Relaxed surfaces of CaLaMgTaO6 (P21)

Miller indices refer to the conventional cell with roughly a = 5.5 Å, b = 5.6 Å, c = 9.6 Å, beta = 125.0°. A slab's termination, or an adsorbate's site, needn't be the most stable one. Unless it was free, the lattice is the bulk crystal's, which may come from another functional.

A (10-1) slab (4 Ca, 4 La, 4 Mg, 24 O and 4 Ta atoms), relaxed in r2SCAN:
40
Lattice="5.6375 0 0 0 7.8968 0 0 0 26.3438" pbc="T T F"
O 3.855 1.985 8.131
O 3.637 5.991 8.154
O 0.317 3.886 8.449
Ca 2.644 4.01 8.787
La 2.738 7.834 8.857
Mg 5.397 5.775 9.034
O 0.125 0.143 9.114
Ta 5.48 2.155 9.117
O 1.635 2.211 10.058
O 1.643 5.714 10.241
O 4.62 2.396 10.741
O 4.555 5.565 10.831
O 3.078 7.852 11.236
Mg 2.836 2.002 11.734
Ca 0.324 3.983 11.816
Ta 2.87 5.861 11.766
La 5.536 7.879 11.777
O 2.651 4.007 12.269
O 1.21 1.581 12.975
O 1.323 6.382 12.966
O 4.142 1.538 13.378
O 4.029 6.339 13.368
O 5.47 3.913 14.075
Ca 3.142 3.937 14.528
La 2.718 0.042 14.567
Ta 0.052 2.059 14.578
Mg 0.017 5.918 14.61
O 0.259 0.068 15.108
O 1.736 2.355 15.513
O 1.801 5.524 15.603
O 4.461 2.206 16.103
O 4.454 5.709 16.286
Ta 2.661 5.765 17.226
O 2.944 7.778 17.23
Mg 2.578 2.146 17.31
La 5.557 0.086 17.487
Ca 5.463 3.91 17.557
O 3.136 4.034 17.895
O 0.818 1.929 18.19
O 1.036 5.935 18.213

A (10-1) slab (4 Ca, 4 La, 4 Mg, 24 O and 4 Ta atoms), relaxed in r2SCAN:
40
Lattice="5.6375 0 0 0 7.8968 0 0 0 26.327" pbc="T T F"
O 4.813 2.077 8.082
O 4.606 5.85 8.14
O 2.586 7.771 8.436
La 0.033 0.159 8.67
Ca 0.123 3.959 8.909
O 2.482 4.074 8.917
Mg 3.029 2.031 8.982
Ta 2.951 5.955 9.073
O 1.208 6.259 10.106
O 1.221 1.692 10.199
O 4.013 1.566 10.671
O 3.836 6.159 10.714
O 5.377 3.913 11.221
Ta 5.615 2.072 11.722
Mg 0.002 5.887 11.731
La 2.545 0.033 11.763
Ca 3.062 4.002 11.941
O 0.095 0.064 12.216
O 1.583 2.382 12.864
O 1.663 5.581 12.987
O 4.482 2.351 13.34
O 4.402 5.549 13.463
O 2.914 7.868 14.111
Ca 0.243 3.93 14.386
La 5.364 0.002 14.564
Mg 2.82 2.044 14.596
Ta 2.796 5.86 14.605
O 2.559 4.018 15.106
O 1.017 1.773 15.613
O 1.195 6.366 15.656
O 4.04 6.24 16.128
O 4.027 1.673 16.221
Ta 0.132 1.976 17.254
Mg 0.211 5.901 17.345
O 5.301 3.858 17.41
Ca 2.942 3.973 17.418
La 2.852 7.772 17.657
O 5.404 0.161 17.891
O 1.787 2.082 18.187
O 1.994 5.855 18.245

A (001) slab (4 Ca, 4 La, 4 Mg, 24 O and 4 Ta atoms), relaxed in r2SCAN with the first 14 atoms held:
40
Lattice="5.5416 0 0 0 5.6375 0 0 0 29.8754" pbc="T T F"
Mg 4.176 2.821 12.196
Ta 1.404 0.004 12.252
O 2.487 1.628 12.528
O 2.99 4.513 12.496
Ca 4.118 0.257 14.099
Ca 1.474 3.076 14.146
O 0.875 5.446 14.086
O 4.716 2.627 14.159
O 2.601 1.694 15.749
O 3.105 4.447 15.717
Mg 1.416 0.002 16.049
Ta 4.187 2.823 15.992
O 5.335 1.243 16.488
O 0.22 3.98 16.456
O 2.782 1.43 7.991
O 2.918 4.22 8.02
Mg 1.449 5.567 8.238
Ta 4.063 2.754 8.291
O 5.496 1.347 8.537
O 0.058 4.07 8.55
La 1.307 2.651 10.121
La 4.227 5.498 10.082
O 3.765 2.798 10.16
O 1.853 0.079 10.25
O 0.235 4.07 11.729
O 5.381 1.173 11.755
O 3.748 2.936 18.02
O 1.854 0.107 18.119
La 1.372 2.592 18.062
La 4.245 5.414 18.071
O 5.363 1.118 19.737
O 0.344 4.01 19.722
Ta 1.472 0.01 20.16
Mg 4.149 2.865 20.168
O 3.108 4.622 20.328
O 2.437 1.701 20.378
Ca 4.307 0.424 21.823
Ca 1.154 3.05 21.845
O 0.981 5.421 21.997
O 4.624 2.56 22.107

A (111) slab (8 Ca, 8 La, 8 Mg, 48 O and 8 Ta atoms), relaxed in r2SCAN with the first 32 atoms held:
80
Lattice="7.9052 0 0 -0.1473 11.1645 0 0 0 27.2495" pbc="T T F"
O 0.947 6.238 11.745
Ta 6.995 0.614 12.147
La 0.908 3.612 12.087
La 4.794 3.564 12.136
O 1.007 0.16 12.212
Mg 3.041 0.655 12.186
O 5.063 1.169 12.293
Mg 2.97 6.306 12.252
Ta 6.924 6.345 12.293
Ca 1.182 8.952 12.297
Ca 5.045 8.921 12.394
O 5.007 6.278 12.705
O 7.155 8.006 13.225
O 7.385 2.219 13.402
O 2.716 4.563 13.375
O 3.269 10.172 13.411
O 7.323 5.19 13.839
O 2.452 7.518 13.816
O 6.569 10.74 13.843
O 2.799 1.843 13.938
O 4.967 3.444 14.54
La 0.909 0.771 14.932
La 4.929 0.818 14.882
Ta 2.963 8.985 14.943
Mg 6.99 3.512 15.047
O 4.88 8.531 15.007
Mg 6.914 9.026 14.982
Ta 3.039 3.552 15.088
Ca 5.202 6.158 15.092
O 1.031 9.54 15.088
Ca 1.161 6.128 15.19
O 1.122 3.484 15.5
O 3.043 4.692 8.023
O 2.846 1.6 8.441
O 6.868 5.248 8.397
O 2.772 7.475 8.435
La 4.83 6.006 9.043
O 4.829 9.323 8.963
Ta 2.985 3.274 9.246
La 0.976 6.019 9.175
O 4.952 3.085 9.502
Mg 6.907 3.528 9.489
O 1.03 3.687 9.593
Ta 3.015 8.978 9.551
O 0.958 9.297 9.57
Ca 4.91 0.708 9.652
Mg 6.779 9.018 9.686
Ca 1.317 0.595 9.789
O 7.222 1.683 10.489
O 6.539 7.299 10.531
O 3.057 10.738 10.477
O 3.367 5.007 10.638
O 2.744 2.331 11.095
O 3.234 8.034 11.127
O 6.345 10.284 11.055
O 6.719 4.588 11.216
O 3.294 5.234 15.986
O 6.768 1.836 16.137
O 7.251 7.321 16.119
O 3.288 10.662 16.07
O 6.649 10.269 16.637
O 3.306 2.511 16.748
O 2.667 7.994 16.682
O 6.687 4.637 16.764
O 1.078 0.778 17.464
Mg 3.049 6.329 17.559
Mg 3.102 0.623 17.692
Ca 5.288 3.173 17.689
Ca 0.843 3.399 17.679
Ta 7.035 6.389 17.701
O 1.055 5.733 17.828
O 5.045 6.532 17.9
La 0.927 9.361 17.897
O 5.05 0.808 17.997
Ta 6.994 0.758 17.991
La 4.903 9.308 17.994
O 7.109 2.465 18.833
O 2.926 10.045 18.754
O 7.314 7.773 18.891
O 7.02 10.544 19.202

A (110) slab (6 Ca, 6 La, 6 Mg, 36 O and 6 Ta atoms), relaxed in r2SCAN with the first 22 atoms held:
60
Lattice="7.9052 0 0 3.8731 8.8252 0 0 0 26.1463" pbc="T T F"
Ca 1.329 0.361 11.254
Ca 5.193 0.363 11.356
O 2.799 4.727 11.526
O 4.967 6.437 11.59
O 3.417 1.871 11.924
Mg 6.99 6.663 12.049
Ta 3.039 6.713 12.076
O 6.716 2.547 12.154
O 11.176 8.583 12.434
O 9.027 6.779 12.488
La 4.929 4.055 12.747
La 8.814 4.025 12.808
O 6.473 8.308 13.149
O 1.178 1.803 13.715
O 6.737 5.365 13.667
Ta 3.11 1.231 13.753
Mg 7.062 1.282 13.777
O 3.438 6.107 13.908
O 5.027 0.82 13.958
O 3.501 3.15 14.435
Ca 9.223 7.422 14.79
Ca 5.181 7.424 14.892
Ca 1.355 2.302 8.116
O 6.553 6.534 8.146
O 8.835 8.034 8.113
O 7.485 3.636 8.46
O 4.923 8.695 8.509
O 2.676 4.339 8.591
Ta 7.008 8.363 8.647
Mg 10.752 8.503 8.702
O 3.234 1.436 8.851
La 8.774 5.639 9.114
La 4.677 5.644 9.237
O 6.531 1.21 9.734
O 10.677 7.061 10.046
Mg 3.092 3.027 10.231
Ta 6.963 2.99 10.193
O 5.072 3.601 10.242
O 8.938 2.563 10.461
O 7.206 7.975 10.456
O 7.424 4.918 10.907
O 6.866 2.958 15.047
O 8.99 4.667 15.269
O 7.395 0 15.375
Mg 3.095 4.89 15.548
Ta 7.009 4.933 15.64
O 5.069 5.175 15.691
O 2.831 0.837 15.768
O 7.313 6.825 15.903
La 5.074 2.296 16.442
La 1.217 2.486 16.436
O 10.764 6.527 16.869
Mg 7.094 8.27 17.121
O 3.304 3.539 17.228
Ta 11.07 8.429 17.175
O 9.091 8.758 17.28
O 6.739 4.312 17.416
O 5.081 7.857 17.567
O 7.541 1.385 17.767
Ca 4.681 5.484 17.843

A (011) slab (6 Ca, 6 La, 6 Mg, 36 O and 6 Ta atoms), relaxed in r2SCAN with the first 22 atoms held:
60
Lattice="5.5416 0 0 -0.0166 9.7026 0 0 0 29.3498" pbc="T T F"
Mg 4.159 3.269 12.408
Mg 1.383 8.198 12.353
O 0.24 4.347 13.163
O 4.7 1.559 13.391
La 4.204 6.426 13.352
O 1.838 6.569 13.648
O 5.302 8.562 13.617
O 2.568 9.425 13.555
Ca 1.457 1.83 13.749
O 2.974 4.008 13.959
Ta 4.17 0.18 14.616
Ta 1.388 4.862 14.737
O 5.355 5.912 15.409
O 0.858 3.256 15.643
La 1.338 8.065 15.645
O 0.203 0.475 15.827
O 3.088 1.348 15.778
O 3.704 8.298 15.877
Ca 4.101 3.507 16.016
O 2.47 5.581 16.219
Mg 1.399 1.771 16.941
Mg 4.159 6.545 16.997
Mg 4.335 9.672 8.359
O 0.054 1.354 8.467
O 4.835 7.932 8.718
La 4.208 3.324 8.865
O 5.306 5.224 9.116
O 2.57 6.159 9.087
O 2.763 0.471 9.221
O 1.972 3.212 9.161
Ca 1.454 8.076 9.441
Ta 4.179 6.574 9.949
Ta 1.329 1.586 10.055
O 5.342 2.652 10.802
La 1.363 4.801 10.994
O 0.721 9.674 10.987
O 0.238 6.915 11.212
O 3.119 7.796 11.195
O 3.727 5.005 11.282
Ca 4.025 0.223 11.541
O 2.475 2.153 11.578
O 0.223 7.557 17.722
La 4.227 0.023 17.966
O 4.669 4.787 18.002
Ca 1.369 5.085 18.115
O 1.841 0.119 18.192
O 2.564 3.042 18.225
O 5.311 2.12 18.273
O 2.938 7.238 18.449
Ta 1.407 8.104 19.318
Ta 4.155 3.442 19.38
O 5.389 9.12 19.946
La 1.361 1.472 20.176
O 0.799 6.479 20.252
Ca 4.137 7.074 20.361
O 3.555 1.967 20.452
O 0.346 3.588 20.475
O 3.305 4.864 20.497
O 2.51 8.733 20.693
Mg 1.504 4.934 21.042

A (010) slab (4 Ca, 4 La, 4 Mg, 24 O and 4 Ta atoms), relaxed in r2SCAN with the first 16 atoms held:
40
Lattice="5.5416 0 0 -0.0166 7.8968 0 0 0 26.5293" pbc="T T F"
La 1.338 0.001 11.615
O 4.683 3.912 11.638
Ta 4.154 2.078 11.833
Mg 4.142 5.875 11.832
O 3.704 0.056 11.939
Ca 1.441 3.925 12.087
O 0.186 1.615 12.99
O 0.223 6.314 13.072
O 3.071 2.354 13.458
O 2.957 5.575 13.523
La 4.204 -0.001 14.434
O 0.842 3.985 14.457
Mg 1.383 2.022 14.65
Ta 1.371 5.818 14.652
O 1.821 7.841 14.758
Ca 4.084 3.972 14.905
O 3.311 2.072 8.111
O 3.104 5.77 8.089
La 4.086 0.137 8.662
O 0.908 4.01 8.726
O 1.641 7.81 9.031
Mg 1.557 2.099 9.062
Ca 4.214 3.895 9.125
Ta 1.532 5.765 9.134
O 5.332 6.246 10.035
O 5.297 1.623 10.214
O 2.419 5.539 10.748
O 2.507 2.291 10.799
O 5.284 6.239 15.726
O 5.209 1.727 15.757
O 2.447 5.584 16.282
O 2.471 2.279 16.513
Ta 4.263 1.971 17.343
O 4.402 3.913 17.371
Mg 4.287 5.929 17.43
La 1.324 7.781 17.44
O 3.76 0.063 17.587
Ca 1.201 4.018 17.697
O 0.5 6.041 18.411
O 0.243 1.867 18.463

A (11-2) slab (6 Ca, 6 La, 6 Mg, 36 O and 6 Ta atoms), relaxed in r2SCAN with the first 23 atoms held:
60
Lattice="7.9052 0 0 -3.8964 8.8358 0 0 0 26.7174" pbc="T T F"
O 5.018 2.673 11.294
O -0.604 6.342 11.352
O 3.377 0.283 11.833
Ca 5.214 4.9 12.159
Ca 1.172 4.984 12.219
O 6.695 0.673 12.359
O -2.842 7.735 12.48
O -0.571 3.406 12.683
Mg 3.041 7.472 12.934
Ta -0.91 7.422 12.961
O 2.728 2.769 13.132
O 3.282 5.484 13.349
O 1.007 7.34 13.412
La 0.92 1.247 13.629
La 4.805 1.278 13.69
O -1.421 5.891 13.999
O -1.189 8.704 14.481
O 4.979 3.522 14.561
Ta 3.051 4.076 14.631
Mg -0.904 4.025 14.656
O 1.133 4.446 14.826
O 3.417 8.115 14.884
O -0.508 2.056 15.365
O 3.061 4.282 7.992
Ca 1.456 2.807 8.808
Ca 4.887 3.16 8.887
O 1.08 6.083 8.899
O -1.355 7.612 8.975
O 3.316 1.639 9.259
Ta 2.81 5.473 9.447
O 6.606 1.021 9.535
Mg -0.94 5.731 9.467
O -0.744 3.693 9.691
O 4.807 5.504 9.743
La 0.649 8.421 9.827
La -3.09 8.24 10.171
O 2.368 4.076 10.581
O 2.761 6.996 10.773
O 0.959 1.732 10.983
Ta -0.971 2.253 11.056
Mg 2.998 2.176 11.191
Ca 1.492 6.819 15.648
Ca -2.846 6.851 15.634
O 2.861 2.403 15.858
O 5.059 0.62 16.157
O 3.471 5.197 16.183
Mg 3.024 0.382 16.324
Ta 7.065 0.405 16.678
O -1.064 4.503 16.665
O 1.101 0.423 16.877
O -0.686 7.285 16.879
La 4.886 3.022 17.229
La 1.068 3.001 17.35
O 2.859 7.533 17.489
O 6.855 1.782 17.997
Ta -0.893 5.809 17.963
Mg 3.187 5.614 18.208
O 3.066 3.576 18.397
O 0.787 5.301 18.58
O 5.277 5.638 18.63

A (10-3) slab (8 Ca, 8 La, 8 Mg, 48 O and 8 Ta atoms), relaxed in r2SCAN:
80
Lattice="5.6375 0 0 0 13.6223 0 0 0 30.0172" pbc="T T F"
Mg 0.203 0.343 8.392
O 1.985 0.828 8.645
O 5.427 12.234 9.03
O 4.495 1.279 9.292
O 1.358 3.483 9.492
La 2.418 5.673 9.492
Ta 2.85 2.292 9.686
O 0.225 6.219 9.66
Ca 3.139 12.641 9.652
O 3.9 3.876 10.025
O 1.144 9.953 10.402
O 4.038 10.386 10.553
O 2.99 7.47 10.766
Ta 0.006 11.419 10.789
Mg 5.586 4.548 10.938
La 5.398 8.036 10.926
Ca 0.182 1.081 11.314
O 1.567 12.604 11.314
O 2.558 1.698 11.401
O 4.457 12.895 11.648
O 1.744 5.278 11.889
O 4.459 5.706 12.331
O 5.44 3.03 12.382
La 2.588 10.164 12.413
Mg 2.793 0.033 12.643
Ta 2.835 6.765 12.66
Ca 3.109 3.581 12.775
O 0.102 10.651 12.762
O 1.203 7.943 12.874
O 3.948 8.321 13.192
O 1.121 0.804 13.615
O 4.046 1.14 13.873
O 2.885 12.058 13.948
Ta 5.621 2.376 14.213
Ca 0.246 5.645 14.192
Mg 5.622 9.044 14.167
La 5.415 12.494 14.173
O 2.599 6.107 14.47
O 1.62 3.379 14.592
O 4.481 3.804 14.886
O 1.663 9.818 15.132
O 4.439 10.244 15.425
O 5.418 7.515 15.547
La 2.597 1.129 15.844
Ca 3.065 7.977 15.826
Ta 2.802 11.246 15.804
Mg 2.804 4.579 15.85
O 0.066 1.564 16.069
O 1.227 12.482 16.144
O 3.94 12.818 16.403
O 1.13 5.301 16.825
O 4.022 5.679 17.143
Ca 0.291 10.041 17.243
O 2.92 2.971 17.255
Ta 0.016 6.858 17.357
Mg 5.612 13.59 17.375
La 5.407 3.458 17.604
O 2.621 10.592 17.635
O 1.64 7.917 17.686
O 4.563 8.344 18.129
O 1.638 0.727 18.369
O 5.376 11.925 18.616
O 4.386 1.019 18.703
Ca 3.001 12.541 18.704
La 2.58 5.586 19.091
Mg 2.768 9.075 19.079
Ta 2.825 2.203 19.228
O 0.171 6.152 19.251
O 1.219 3.237 19.465
O 3.963 3.669 19.615
O 1.081 9.746 19.993
Ta 0.031 11.33 20.331
Ca 0.32 0.981 20.366
O 3.044 7.403 20.357
La 5.237 7.949 20.525
O 4.177 10.139 20.525
O 1.676 12.344 20.726
O 2.608 1.389 20.987
O 4.804 12.795 21.372
Mg 3.021 13.279 21.625

A (012) slab (8 Ca, 8 La, 8 Mg, 48 O and 8 Ta atoms), relaxed in r2SCAN with the first 30 atoms held:
80
Lattice="5.5416 0 0 -0.0166 13.7654 0 0 0 28.2387" pbc="T T F"
O 3.721 2.518 11.727
Ta 1.388 12.664 11.798
Ca 1.457 9.476 11.878
O 5.372 0.112 12.082
O 2.584 7.424 12.398
O 5.318 6.631 12.744
O 2.487 0.071 12.956
La 4.221 4.529 13.205
Ta 4.17 8.21 13.245
O 0.858 11.452 13.188
Mg 4.176 1.239 13.368
O 1.854 4.763 13.437
Ca 4.101 11.812 13.456
O 0.257 2.506 13.72
O 3.088 9.698 13.951
O 0.203 8.891 14.288
O 2.99 2.452 14.584
La 1.354 6.839 14.821
Mg 1.399 10.484 14.907
O 4.7 13.719 14.864
Ta 1.404 3.516 15.032
O 3.721 7.136 14.961
Ca 1.474 0.328 15.112
O 5.372 4.73 15.316
O 2.584 12.042 15.632
O 5.318 11.249 15.978
O 2.487 4.688 16.19
O 0.875 2.304 16.422
La 4.221 9.147 16.439
Ta 4.17 12.827 16.479
O 1.904 6.844 7.536
O 0.424 13.583 7.88
La 1.321 11.659 8.233
O 0.106 9.411 8.42
O 4.683 4.822 8.64
O 3.517 11.77 8.647
Mg 1.323 1.317 8.65
Ca 1.384 4.906 8.742
Ta 1.377 8.088 8.744
O 2.529 2.827 9.06
O 5.334 2.104 9.538
O 2.79 8.92 9.629
Ta 4.135 3.593 9.918
La 4.269 13.595 9.857
Mg 4.176 10.392 10.021
O 0.79 6.922 10.062
O 1.918 0.184 10.227
Ca 4.096 6.953 10.388
O 0.282 11.64 10.417
O 2.926 5.023 10.732
O 0.11 4.321 11.122
O 2.942 11.517 11.396
La 1.364 2.268 11.631
O 4.734 9.056 11.589
Mg 1.37 5.828 11.74
Ca 4.146 2.59 16.521
Mg 4.171 5.845 16.578
O 1.872 9.271 16.686
O 0.285 7.041 16.947
O 3.098 0.608 17.063
O 0.098 13.606 17.623
O 3.015 6.946 17.851
O 4.727 4.367 18.075
O 3.665 11.677 18.127
Mg 1.554 1.225 18.21
Ca 1.364 5.055 18.153
Ta 1.465 8.127 18.337
La 1.296 11.646 18.389
O 5.409 9.251 18.63
O 2.366 3.003 18.88
O 2.659 9.152 19.483
Ta 3.955 3.638 19.621
O 0.847 6.804 19.557
Mg 4.16 10.392 19.559
O 2.031 13.579 19.574
Ca 4.182 7.118 19.822
La 4.241 13.644 19.848
O 4.982 2.184 20.114
O 5.291 11.731 20.284
O 3.689 5.095 20.685

A (11-3) slab (8 Ca, 8 La, 8 Mg, 48 O and 8 Ta atoms), relaxed in r2SCAN with the first 32 atoms held:
80
Lattice="7.9052 0 0 0.124 11.1812 0 0 0 27.0872" pbc="T T F"
O 5.063 7.761 11.662
La 4.929 10.351 12.011
Mg 2.981 2.13 12.107
Ta 6.935 2.171 12.068
O 5.018 2.583 12.135
La 0.909 10.4 12.058
O 0.959 1.623 12.176
Ta 6.995 7.616 12.217
Mg 3.041 7.655 12.176
Ca 5.214 4.97 12.253
Ca 1.172 5.068 12.283
O 1.007 7.681 12.671
O 7.335 3.718 13.222
O 3.282 5.899 13.197
O 6.716 9.312 13.254
O 3.377 0.486 13.402
O 6.484 6.491 13.685
O 6.695 1.022 13.778
O 2.728 3.255 13.849
O 3.417 8.881 13.823
O 1.178 10.559 14.453
La 0.92 1.968 14.802
La 4.805 2.017 14.849
Mg 7.002 4.928 14.898
Ta 3.051 4.968 14.859
O 1.133 5.381 14.926
O 4.979 4.42 14.967
Ca 1.329 7.768 15.044
Ta 3.11 10.414 15.008
Mg 7.062 10.453 14.967
Ca 5.193 7.866 15.074
O 5.027 10.479 15.462
O 3.167 6.157 8.01
O 2.715 8.983 8.179
O 3.136 3.075 8.422
O 6.766 6.691 8.422
O 0.961 4.792 9.024
La 1.008 7.277 8.963
La 4.79 7.409 9.115
Ta 2.906 4.752 9.276
O 4.99 10.185 9.263
O 1.104 11.038 9.276
Ta 2.976 10.378 9.358
Mg 6.926 4.942 9.502
Mg 7.01 10.428 9.521
Ca 1.304 2.241 9.618
Ca 4.815 2.42 9.732
O 4.895 4.823 9.828
O 7.067 2.981 10.301
O 3.255 0.884 10.423
O 2.596 6.484 10.526
O 7.485 8.844 10.573
O 2.818 9.389 10.941
O 2.545 3.688 10.978
O 6.628 0.413 11.075
O 7.245 6.004 11.162
O 2.783 1.003 15.897
O 3.447 6.549 16.001
O 7.294 8.675 15.96
O 7.333 3.346 16.099
O 7.33 0.588 16.53
O 2.512 9.304 16.468
O 2.896 3.916 16.663
O 6.804 6.016 16.731
O 5.048 2.244 17.346
La 0.835 4.687 17.548
La 5.098 4.654 17.479
Mg 3.121 7.796 17.493
Ta 7.157 7.866 17.614
Mg 3.053 1.762 17.707
O 1.121 7.135 17.822
O 5.161 7.925 17.813
Ta 7.034 1.986 17.883
O 1.086 2.202 18.036
Ca 5.299 10.548 18.244
Ca 1.203 10.796 18.232
O 3.175 0.065 18.649
O 6.843 3.835 18.699
O 7.427 9.255 18.761
O 6.738 0.785 19.201

A (11-1) slab (12 Ca, 12 La, 12 Mg, 72 O and 12 Ta atoms), relaxed in r2SCAN with the first 54 atoms held:
120
Lattice="7.9052 0 0 -0.0233 15.7936 0 0 0 27.573" pbc="T T F"
O 0.559 5.538 11.65
La 3.088 7.892 11.598
O 0.547 13.435 11.65
La 3.076 15.789 11.598
O 5.198 1.61 11.675
O 5.186 9.507 11.675
O 0.592 2.317 11.772
Ca 2.68 3.968 11.849
O 5.165 6.309 11.766
O 0.58 10.214 11.772
Ca 2.668 11.864 11.849
O 5.154 14.206 11.766
Ca 6.721 3.92 11.94
Ca 6.71 11.817 11.94
O 4.611 3.978 13.174
O 4.6 11.875 13.174
O 0.508 0.049 13.444
O 2.83 1.576 13.404
O 2.914 6.275 13.381
O 0.497 7.946 13.444
O 2.819 9.473 13.404
O 2.903 14.172 13.381
Mg 4.852 2.014 13.693
Ta 0.899 2.071 13.694
Ta 4.843 5.811 13.691
Mg 0.892 5.868 13.69
Mg 4.841 9.911 13.693
Ta 0.887 9.968 13.694
Ta 4.831 13.708 13.691
Mg 0.88 13.765 13.69
O 1.409 3.904 13.937
O 1.398 11.801 13.937
O 6.76 5.567 14.031
O 6.748 13.464 14.031
O 6.887 2.346 14.061
O 5.083 7.833 14.089
O 6.875 10.243 14.061
O 5.071 15.729 14.089
La 2.953 7.887 15.482
La 6.973 7.886 15.55
La 2.942 15.784 15.482
La 6.961 15.783 15.55
O 1.177 1.604 15.627
O 4.444 5.533 15.602
O 1.165 9.501 15.627
O 4.432 13.429 15.602
O 4.477 2.311 15.724
O 1.145 6.303 15.718
O 4.465 10.208 15.724
O 1.133 14.2 15.718
Ca 6.564 3.962 15.801
Ca 6.553 11.858 15.801
Ca 2.701 3.914 15.892
Ca 2.689 11.811 15.892
O 4.772 2.556 7.821
O 4.475 10.241 7.798
Ca 6.701 3.842 8.262
Ca 3.126 3.913 8.481
Ca 3.09 11.786 8.506
O 0.938 4.035 8.899
O 0.901 11.997 9.07
O 6.964 5.951 9.218
O 6.908 1.894 9.508
Ta 4.994 9.859 9.512
O 6.937 14.175 9.512
O 4.667 0.028 9.578
Ta 4.948 1.878 9.604
O 6.887 9.592 9.565
O 4.628 7.916 9.676
Mg 0.977 1.97 9.84
Ta 0.864 5.877 9.844
Mg 0.896 9.987 9.787
Ta 0.829 13.74 9.833
Mg 4.989 13.793 9.848
O 5.166 4.001 9.945
O 2.837 5.621 9.934
Mg 4.973 5.994 9.872
O 2.854 13.634 9.931
O 2.971 2.293 10.048
O 1.087 7.748 10.014
O 5.048 11.817 10.004
O 2.882 10.158 10.107
O 1.136 15.743 10.111
La 6.932 0.054 11.492
La 6.852 8.065 11.51
O 0.622 3.964 17.219
O 0.583 11.866 17.169
O 6.8 6.295 17.347
O 4.401 7.971 17.337
O 4.521 15.775 17.323
O 6.798 14.099 17.409
O 6.72 1.56 17.455
Mg 0.832 1.99 17.534
O 6.707 9.541 17.473
Mg 0.866 9.895 17.519
Mg 4.793 13.768 17.51
Ta 4.767 2.122 17.696
Ta 0.859 5.805 17.716
Mg 4.779 5.805 17.655
Ta 4.771 9.961 17.713
O 2.794 13.606 17.678
Ta 0.837 13.667 17.71
O 5.194 3.898 17.794
O 2.765 5.745 17.832
O 2.824 2.043 17.948
O 5.046 11.836 17.902
O 1.096 7.972 17.951
O 2.788 10.311 18.108
O 0.896 15.786 18.143
La 6.672 7.684 19.345
La 6.508 15.586 19.279
La 2.971 15.719 19.296
La 3.003 7.66 19.37
Ca 3.278 12.216 19.4
O 4.926 1.362 19.563
O 0.592 6.092 19.581
O 4.883 6.483 19.609
O 4.838 9.373 19.592
O 1.074 13.536 19.596
O 4.66 14.187 19.65

A (001) slab (8 Ca, 8 La, 8 Mg, 48 O and 8 Ta atoms), relaxed in r2SCAN:
80
Lattice="5.6375 0 0 0 11.0832 0 0 0 31.546" pbc="T T F"
O 3.047 1.861 7.741
O 0.159 3.7 7.872
La 5.358 1.398 8.082
La 2.656 3.967 8.091
O 4.203 10.772 9.283
O 1.262 5.732 9.449
O 1.111 0.133 9.474
O 3.984 5.322 9.488
Mg 2.811 1.163 9.764
Ta 0.009 4.362 9.797
O 4.523 2.582 10.035
Mg 2.829 6.967 10.045
O 1.638 3.046 10.091
Ta 5.622 9.736 10.156
O 4.394 8.232 10.385
O 1.488 8.524 10.367
Ca 0.298 1.651 11.713
O 5.485 4.617 11.716
O 2.641 0.811 11.81
Ca 3.094 4.023 11.763
Ca 0.223 6.971 11.806
O 2.623 6.32 11.909
Ca 3.014 9.571 11.883
O 5.43 10.374 11.869
O 4.43 2.453 13.377
O 1.677 2.914 13.391
O 4.415 8.015 13.435
O 1.653 8.455 13.471
Ta 2.827 1.336 13.654
Mg 0.006 4.137 13.727
Ta 2.818 6.889 13.725
Mg 5.631 9.676 13.8
O 1.277 0.179 14.207
O 4.013 5.346 14.169
O 1.252 5.728 14.219
O 3.987 10.873 14.176
O 2.929 1.816 15.683
O 2.925 7.352 15.739
La 5.432 1.302 15.752
O 0.106 3.665 15.807
La 2.62 4.164 15.758
La 5.439 6.852 15.788
La 2.613 9.715 15.794
O 0.111 9.201 15.863
O 4.071 5.289 17.327
O 4.096 10.838 17.339
O 1.168 0.144 17.37
O 1.195 5.671 17.377
Mg 2.813 1.341 17.746
Ta 5.637 4.128 17.821
Mg 2.825 6.88 17.819
Ta 0.008 9.681 17.892
O 4.472 2.562 18.075
O 1.596 3.001 18.111
O 4.496 8.103 18.155
O 1.611 8.564 18.169
O 5.442 4.696 19.637
O 2.611 0.643 19.677
Ca 0.195 1.446 19.663
Ca 3.042 4.046 19.74
O 5.46 10.206 19.736
O 2.666 6.4 19.83
Ca 0.276 6.994 19.783
Ca 3.117 9.365 19.833
O 4.307 2.492 21.179
O 1.575 2.785 21.161
Ta 2.804 1.28 21.39
Mg 0.01 4.05 21.501
O 4.457 7.971 21.455
O 1.704 8.435 21.511
Ta 2.828 6.655 21.749
Mg 5.629 9.853 21.782
O 4.081 5.284 22.097
O 1.166 5.694 22.058
O 3.93 10.884 22.072
O 1.384 0.245 22.263
La 5.474 7.05 23.455
La 2.539 9.619 23.464
O 2.978 7.316 23.675
O 0.228 9.156 23.805
